Relaxed structures: amorphous Ta59Y22La19 oxide

A learned potential made each cell by melting and quenching, and DFT then relaxed it at 0 K.

A cell of the glass, with its volume free (La6O67Ta19Y7), relaxed in r2SCAN+rVV10:
99
Lattice="11.2097 0 0 0 11.2097 0 0 0 11.2097" pbc="T T T"
Y 5.392 1.59 0.046
Ta 0.302 1.149 0.404
O 3.652 2.848 0.463
O 1.336 9.033 0.502
O 9.412 1.843 0.63
O 8.806 4.778 0.652
O 10.554 10.679 0.712
O 4.901 6.181 1.011
Y 2.193 6.944 0.987
La 7.358 8.845 0.996
O 9.551 8.069 1.079
O 1.855 4.648 1.283
O 5.072 10.987 1.332
Ta 8.233 3.262 1.595
O 1.237 1.553 1.95
O 6.843 1.725 1.969
La 2.732 10.616 2.022
O 7.379 6.886 2.154
La 9.675 6.196 2.525
O 0.751 6.79 2.618
O 7.029 4.294 2.656
Ta 5.715 5.973 2.69
O 2.74 8.383 2.742
O 9.689 3.412 2.817
Y 2.649 3.362 2.918
Ta 6.018 0.254 2.958
O 7.2 10.054 3.064
O 3.927 1.518 3.264
O 4.522 4.546 3.35
O 5.21 7.425 3.691
O 1.051 10.149 3.656
Ta 1.276 8.11 3.907
O 10.458 8.111 3.966
O 4.648 10.449 4.054
O 0.955 3.83 4.285
O 10.93 1.413 4.455
O 6.155 1.213 4.634
Ta 10.448 3.304 4.645
Y 6.077 3.426 4.636
O 9.603 5.184 4.824
O 6.755 5.526 4.983
O 8.349 2.741 5.119
O 8.269 7.8 5.133
Ta 4.141 0.917 5.189
O 1.991 6.889 5.176
La 5.985 8.845 5.284
Ta 0.495 11.153 5.306
O 2.375 0.429 5.453
O 4.121 2.716 5.746
O 9.847 10.512 5.719
Ta 10.008 8.554 5.768
O 0.702 9.102 5.87
Ta 8.228 6.019 5.959
O 3.962 8.562 6.218
O 10.35 3.001 6.601
O 3.961 5.487 6.744
O 5 0.15 6.794
O 10.305 6.966 6.832
Ta 3.052 7.067 6.776
O 6.492 3.215 6.907
Ta 8.31 2.782 7.001
O 0.48 0.607 7.184
O 8.489 4.727 7.343
O 8.931 9.009 7.424
O 7.224 6.968 7.456
Y 4.471 3.677 7.845
O 8.101 1.005 7.973
O 1.593 7.369 8.03
Y 10.018 10.75 8.08
O 6.516 9.608 8.217
Y 0.388 2.668 8.432
Ta 5.803 0.189 8.519
O 4.091 7.537 8.595
O 0.156 4.893 8.68
Ta 11.12 6.67 8.735
Ta 7.781 8.285 8.773
O 2.534 3.247 8.912
O 5.45 2.012 9.036
O 9.017 3.084 9.002
O 0.039 9.27 9.226
O 9.226 6.898 9.26
O 5.436 5.061 9.424
La 2.545 9.435 9.518
O 4.458 10.877 9.647
O 10.364 1.002 9.677
La 7.777 5.058 9.691
Ta 8.525 1.608 10.114
O 8.747 9.36 10.123
Ta 4.688 6.721 10.154
O 6.589 7.448 10.224
O 7.092 0.33 10.264
O 2.977 5.652 10.356
O 0.332 7.025 10.6
O 0.652 2.918 10.715
O 1.745 0.271 10.834
Ta 2.372 3.866 10.807
O 7.268 2.912 10.953
O 3.761 8.207 11.063
Ta 10.726 8.96 11.095

A cell of the glass, with its volume free (La6O67Ta19Y7), relaxed in r2SCAN+rVV10:
99
Lattice="11.1321 0 0 0 11.1321 0 0 0 11.1321" pbc="T T T"
Ta 9.739 0.116 0.066
Y 5.541 4.191 0.086
O 4.186 6.056 0.139
La 6.262 7.651 0.062
Ta 4.622 0.47 0.539
O 9.791 4.911 0.647
O 7.454 3.212 0.759
O 1.564 5.309 0.927
O 4.108 9.651 0.906
O 10.055 9.512 1.068
O 4.882 2.371 1.19
O 6.835 5.672 1.203
La 1.627 10.012 1.335
La 10.698 6.943 1.407
O 2.969 0.732 1.452
Ta 3.036 6.247 1.674
O 0.9 2.543 1.862
Ta 8.313 4.701 1.94
O 7.078 8.954 1.938
O 9.147 0.477 2
O 1.831 7.664 1.992
O 5.656 0.024 2.19
O 4.643 7.473 2.256
O 9.36 3.035 2.543
Ta 8.743 9.615 2.539
Y 3.069 2.522 2.725
Ta 4.929 9.3 2.685
O 3.417 4.854 2.916
Ta 10.738 1.687 2.993
O 0.414 0.035 3.056
O 9.413 5.71 3.132
La 7.029 1.786 3.197
O 9.666 8.31 3.41
O 3.295 9.758 3.505
O 7.326 4.081 3.555
O 8.08 10.5 4.084
O 4.795 2.555 4.24
O 0.388 2.769 4.412
O 5.733 9.104 4.428
O 9.288 1.617 4.672
Y 9.359 4.019 4.723
O 2.618 1.626 4.84
O 3.491 7.349 5.037
O 0.998 8.871 4.978
La 4.372 5.207 5.235
O 6.059 0.629 5.254
Ta 2.765 9.018 5.331
Ta 6.937 10.026 5.563
Ta 4.409 1.442 5.822
La 10.223 7.837 5.827
Ta 1.244 2.169 6.109
O 10.098 5.522 6.117
O 7.809 8.34 6.101
O 3.676 10.715 6.062
O 1.787 4.108 6.247
O 8.095 3.07 6.339
O 0.025 0.758 6.53
Ta 9.296 1.525 6.64
O 6.268 6.104 6.616
O 8.268 10.994 6.72
O 4.929 3.186 6.83
O 10.66 3.084 6.859
O 5.964 9.519 7.236
Ta 0.422 4.928 7.295
O 3.644 5.654 7.339
O 0.885 6.738 7.335
O 2.507 8.796 7.293
O 2.749 1.878 7.418
Ta 6.726 7.653 7.637
O 5.173 0.873 7.773
Y 6.945 4.284 7.759
O 10.65 8.78 7.993
O 8.527 6.938 8.144
Y 3.953 10.097 8.411
O 8.612 1.603 8.491
Ta 4.242 2.399 8.674
O 4.896 7.831 8.706
Ta 1.27 8.24 8.765
Y 7.187 10.96 8.855
Ta 3.999 6.084 9.047
O 0.545 4.402 9.054
O 8.496 4.178 9.247
O 7.316 8.711 9.254
O 6.14 2.779 9.434
O 6.003 5.706 9.384
O 3.829 4.075 9.541
Ta 9.311 8.16 9.467
O 2.371 6.863 9.563
O 2.144 9.596 9.716
O 9.292 10.11 9.711
O 3.638 1.261 10.017
Ta 8.212 2.625 10.191
O 11.091 7.694 10.208
O 5.425 10.621 10.17
O 7.781 0.733 10.793
O 9.909 2.158 10.897
O 0.405 0.28 11.027
Y 0.355 3.726 11.121
O 8.681 7.46 11.098

A cell of the glass, with its volume free (La6O67Ta19Y7), relaxed in r2SCAN+rVV10:
99
Lattice="10.9917 0 0 0 10.9917 0 0 0 10.9917" pbc="T T T"
O 0.661 2.703 0.038
Ta 9.18 10.663 0.102
Y 4.396 0.308 0.179
Y 9.832 3.819 0.23
O 2.218 0.294 0.421
O 7.519 3.671 0.371
Ta 8.285 7.155 0.525
O 3.78 7.513 0.583
O 4.545 4.56 0.685
O 6.234 1.428 0.803
O 9.694 5.994 0.922
O 6.657 6.074 1.2
La 1.749 9.137 1.33
O 10.636 0.067 1.385
Ta 2.997 5.09 1.629
O 8.265 10.346 1.697
Y 1.078 1.751 1.981
O 4.824 10.222 2.146
O 10.189 3.172 2.282
O 8.142 7.772 2.26
La 5.634 7.9 2.415
O 2.643 3.479 2.517
O 1.623 6.286 2.602
O 10.795 8.849 2.632
O 2.317 0.047 2.911
O 4.045 5.923 3.051
La 6.678 0.696 3.183
Ta 9.901 10.461 3.236
O 8.819 1.274 3.268
La 10.135 6.619 3.384
O 3.06 8.469 3.413
O 8.446 5.006 3.732
O 0.133 0.803 3.851
Ta 9.203 3.082 3.926
Ta 3.686 10.399 3.958
O 4.539 1.122 4.221
O 7.254 3.025 4.214
Ta 2.659 6.78 4.252
O 8.283 9.856 4.294
O 10.811 4.4 4.421
O 6.388 6.854 4.468
O 5.355 9.315 4.613
Y 3.683 3.07 4.689
Ta 7.037 5.01 5.092
O 10.624 9.617 5.093
O 5.304 4.409 5.221
O 0.996 6.639 5.216
O 2.842 5.052 5.282
O 8.992 7.196 5.585
O 2.713 10.204 5.557
O 9.688 2.328 5.66
O 1.641 2.836 5.675
O 3.872 7.401 5.818
Ta 0.956 4.604 5.896
Ta 9.034 9.055 5.938
Ta 5.783 7.981 5.988
La 0.629 0.588 6.112
O 8.008 4.264 6.562
O 7.121 9.245 6.654
O 6.552 6.281 6.798
O 8.959 10.857 6.947
O 5.534 0.346 7.006
O 4.117 2.96 6.989
O 10.45 4.583 7.061
La 4.32 5.311 7.391
Ta 9.37 2.92 7.532
Y 3.081 9.236 7.511
O 0.885 9.28 7.719
O 2.684 0.53 7.776
Y 8.748 6.048 7.847
O 1.871 5.015 7.901
O 5.137 8.294 7.868
O 9.252 8.364 7.885
Ta 7.258 10.931 7.856
O 10.852 1.895 8.047
Ta 4.286 1.486 8.077
O 7.809 1.812 8.161
O 2.971 7.24 8.711
O 10.731 6.591 8.888
O 9.106 3.97 9.09
Ta 10.732 8.718 9.074
O 5.78 0.831 9.337
O 6.002 3.497 9.37
Ta 1.545 6.206 9.375
O 5.101 6.078 9.509
O 7.841 10.478 9.596
Y 1.372 1.288 9.661
O 3.876 9.674 9.715
O 3.551 1.982 9.755
O 10.762 10.518 9.816
O 7.694 6.11 9.875
Ta 4.739 7.971 9.981
Ta 7.083 2.102 10.241
O 1.102 8.023 10.298
O 8.91 1.579 10.743
Ta 6.193 4.979 10.694
O 9.326 8.636 10.715
O 6.313 8.367 10.891
O 1.885 5.296 10.986

A cell of the glass, with its volume free (La6O67Ta19Y7), relaxed in r2SCAN+rVV10:
99
Lattice="11.0833 0 0 0 11.0833 0 0 0 11.0833" pbc="T T T"
O 9.577 0.303 0.038
O 11.046 8.238 0.112
O 2.73 9.014 0.1
O 7.087 2.558 0.439
O 0.883 4.792 0.555
O 6.687 7.512 0.591
Ta 0.164 1.011 0.662
O 4.193 3.734 0.705
Ta 2.922 5.223 0.782
O 4.667 1.104 0.977
O 4.145 6.699 1.091
La 8.859 9.371 1.124
O 6.919 10.593 1.132
Ta 10.842 6.427 1.481
O 1.749 6.861 1.567
O 4.771 9.309 1.659
O 9.73 2.218 1.777
Ta 2.934 8.352 1.85
O 0.071 10.415 1.751
O 7.88 4.551 1.92
O 9.175 7.21 1.898
O 1.239 1.939 1.99
Ta 7.963 2.73 2.159
Ta 5.785 7.423 2.305
Y 3.354 2.383 2.406
Ta 5.582 11.066 2.392
O 2.51 4.464 2.576
O 10.372 5.137 2.741
O 6.529 1.664 2.986
O 5.946 5.769 3.089
O 2.167 9.519 3.114
O 0.231 7.755 3.336
O 7.183 8.107 3.348
O 3.953 0.486 3.434
Y 0.046 3.175 3.44
O 4.074 7.718 3.393
Y 8.298 6.026 3.615
O 9.327 9.828 3.563
Ta 0.131 9.962 3.591
O 8.84 3.034 4.105
O 5.938 10.323 4.134
O 0.233 0.58 4.306
O 4.09 3.134 4.293
La 3.675 5.31 4.531
O 0.867 5.332 4.74
Y 3.749 9.514 4.888
Y 5.335 1.583 5.121
Y 7.787 9.557 5.088
Ta 0.587 7.32 5.188
O 9.553 7.278 5.28
O 0.586 9.304 5.468
O 7.548 0.926 5.586
O 0.48 2.787 5.61
O 2.452 7.434 5.605
O 6.624 3.506 5.679
O 7.393 6.211 5.688
O 5.206 8.199 5.879
Ta 8.385 2.539 6.002
O 4.142 0.093 6.298
O 9.505 4.476 6.413
Y 0.086 0.377 6.529
Ta 0.686 4.419 6.484
O 2.504 4.628 6.705
O 9.288 10.147 6.689
O 4.977 5.492 6.86
Ta 8.99 6.241 6.877
O 0.121 6.405 6.879
Ta 6.102 7.135 7.075
O 7.648 8.324 7.103
O 9.635 1.731 7.208
O 4.738 2.462 7.265
Ta 5.946 3.884 7.514
O 1.807 0.887 7.675
O 7.545 2.876 7.799
Ta 3.583 0.847 8.026
O 7.384 5.67 8.08
La 2.916 6.56 8.116
Ta 9.124 9.143 8.284
O 0.43 4.454 8.456
O 9.497 7.295 8.489
O 5.247 7.583 8.7
O 1.711 8.359 8.702
O 10.716 10.018 8.879
O 3.869 10.367 8.941
La 8.458 1.468 9.49
O 5.757 3.913 9.479
O 6.068 0.963 9.59
O 3.598 2.067 9.597
O 7.916 9.733 9.572
O 8.994 3.775 9.838
O 2.806 5.417 10.021
Ta 10.799 4.234 10.137
Ta 1.066 9.307 10.116
La 5.501 9.532 10.273
O 0.067 2.407 10.403
O 1.354 0.091 10.618
Ta 5.164 2.308 10.58
La 7.472 5.375 10.653
O 9.863 5.809 10.957

A cell of the glass, with its volume free (La6O67Ta19Y7), relaxed in r2SCAN+rVV10:
99
Lattice="11.144 0 0 0 11.144 0 0 0 11.144" pbc="T T T"
O 1.771 5.601 0.033
Ta 8.638 1.677 0.249
Ta 5.311 3.151 0.308
La 6.462 9.246 0.484
O 3.78 4.364 0.663
O 6.12 6.935 0.72
Y 1.296 0.869 0.751
O 10.513 8.973 0.768
O 4.865 11.1 0.751
La 1.281 7.86 0.89
O 10.239 0.945 1.144
O 1.337 3.319 1.086
O 8.815 5.957 1.133
O 2.346 9.9 1.603
Ta 9.494 10.157 1.693
O 8.029 2.768 1.838
O 7.728 0.271 1.921
Ta 2.353 4.778 1.978
O 3.289 6.618 2.016
O 5.46 2.877 2.163
La 9.835 4.274 2.199
O 2.776 1.245 2.347
Ta 3.867 10.81 2.259
O 8.26 8.955 2.424
O 0.757 5.734 2.523
O 4.82 9.046 2.762
Ta 6.781 1.599 2.873
O 10.894 10.53 3.072
O 5.145 0.682 3.506
O 2.798 3.927 3.512
Ta 3.753 7.734 3.585
O 1.741 7.918 3.614
O 9.807 6.627 3.747
O 7.79 4.814 3.986
La 7.435 7.145 3.986
O 4.952 6.572 4.309
O 2.654 10.532 4.313
Y 3.305 2.027 4.423
Ta 0.388 6.768 4.36
O 7.591 1.825 4.471
O 0.839 1.85 4.466
O 10.155 3.64 4.543
Ta 0.797 11.102 4.57
O 1.036 5.293 5.287
O 3.716 8.5 5.436
O 4.779 3.177 5.465
Ta 8.735 4.56 5.591
O 10.739 10.457 5.812
Ta 0.468 3.337 5.868
O 0.115 7.823 5.916
O 4.813 0.185 6.131
O 8.494 6.338 6.084
O 6.462 7.93 6.103
O 1.978 0.477 6.28
Y 6.421 1.923 6.299
O 2.326 3.342 6.412
Ta 3.39 10.256 6.401
O 5.611 5.303 6.792
O 3.257 6.023 6.834
Ta 4.875 7.203 6.787
O 7.988 3.422 6.866
O 10.409 4.622 6.868
Ta 4.164 4.119 7.04
O 11.006 2.205 7.223
Ta 10.602 9.137 7.367
O 8.584 9.397 7.525
O 3.977 8.821 7.736
O 1.387 9.443 7.692
La 1.072 6.191 7.776
O 7.184 0.749 7.89
O 5.056 2.717 7.995
Y 7.84 7.289 7.974
Y 1.063 0.642 8.332
O 10.325 7.564 8.32
O 3.341 11.067 8.387
O 5.595 7.074 8.572
Y 9.53 3.562 8.74
O 10.369 10.597 8.663
Ta 8.3 10.785 8.919
O 3.183 4.482 8.956
O 0.456 4.395 9.245
O 8.323 5.394 9.22
Y 5.211 0.825 9.258
Ta 2.832 9.295 9.352
O 8.982 1.476 9.461
O 6.568 10.17 9.511
O 2.06 7.571 9.558
O 1.297 2.014 9.994
O 7.919 7.818 10.196
Ta 1.912 3.829 10.264
O 1.632 10.422 10.287
O 3.969 2.218 10.532
La 4.239 6.38 10.473
O 4.126 8.813 10.614
O 6.163 4.653 10.669
O 6.664 1.847 10.837
Ta 7.63 6.103 10.896
O 9.5 3.322 11.042
O 8.622 10.633 10.966

A cell of the glass, with its volume free (La6O67Ta19Y7), relaxed in r2SCAN+rVV10:
99
Lattice="11.238 0 0 0 11.238 0 0 0 11.238" pbc="T T T"
Y 7.158 3.614 0.102
O 8.966 2.26 0.233
O 1.928 1.082 0.483
Ta 7.175 7.495 0.493
O 6.266 9.277 0.511
O 8.852 8.266 0.622
O 2.71 4.97 0.843
O 7.626 5.687 0.998
Y 1.962 10.017 1.037
O 6.075 1.685 1.115
O 5.199 4.155 1.131
O 2.326 7.756 1.327
O 11.222 9.045 1.331
Ta 9.634 10.192 1.671
O 7.902 10.932 1.8
Y 1.691 3.086 1.995
La 10.492 6.917 2.214
Ta 2.565 6.299 2.358
O 6.563 7.501 2.413
Ta 5.497 2.602 2.625
O 1.009 5.286 2.732
O 10.633 0.044 2.798
O 7.095 3.798 2.753
O 3.608 2.56 2.923
O 3.115 10.007 2.942
O 4.356 5.912 2.992
O 9.036 8.857 3.045
La 6.175 10.015 3.046
Ta 7.094 5.716 3.104
O 0.24 2.464 3.437
O 8.787 5.964 3.579
O 6.196 1.088 3.677
O 2.496 7.186 4.131
Ta 10.767 1.126 4.449
O 8.901 1.582 4.444
O 10.903 7.913 4.596
O 1.288 0.056 4.718
O 5.67 3.215 4.743
Ta 4.456 6.925 4.713
O 6.214 6.141 4.769
O 4.694 8.777 4.806
Ta 2.687 10.081 4.76
Ta 9.25 8.971 4.944
O 7.414 9.681 5.017
Ta 7.245 2.173 5.241
O 1.861 3.471 5.375
O 3.961 11.199 5.472
O 10.06 10.535 5.619
La 3.766 2.315 5.787
Y 1.082 6.939 5.952
O 8.81 7.676 6.228
O 2.259 8.848 6.239
O 10.969 1.784 6.328
O 10.347 4.68 6.272
O 3.793 6.287 6.293
O 6.64 0.995 6.467
O 8.042 3.347 6.515
Ta 0.697 3.562 6.808
La 5.677 10.137 6.856
O 1.36 5.28 7.346
O 4.846 3.708 7.445
O 6.308 7.964 7.421
O 7.385 5.688 7.568
Ta 8.978 4.626 7.656
Y 10.376 11.23 7.707
O 1.266 10.777 7.764
Y 5.205 5.887 7.922
Ta 8.121 7.603 8.012
O 4.241 1.079 8.086
O 1.848 2.695 8.164
O 0.693 7.796 8.15
Ta 1.947 9.174 8.32
O 10.674 3.712 8.549
O 9.57 6.355 8.55
O 9.114 9.211 8.511
O 3.811 8.67 8.669
O 8.855 1.145 8.849
Ta 4.851 2.57 8.949
O 6.002 10.166 9.257
O 8.465 3.853 9.434
O 0.092 1.174 9.494
O 3.365 5.779 9.456
La 0.97 5.524 9.633
O 6.416 2.051 9.768
Ta 9.779 2.413 9.817
O 5.685 4.592 9.821
O 7.142 7.448 9.822
Ta 1.701 2.036 10.095
O 1.348 9.415 10.119
O 3.488 2.964 10.271
Y 10.524 8.539 10.277
Ta 4.941 9.005 10.253
La 7.406 0.159 10.765
O 0.69 3.341 10.945
Ta 4.335 5.26 11.014
O 3.826 10.108 11.105
O 9.71 10.614 11.052
O 11.017 6.623 11.151
O 5.005 7.065 11.211
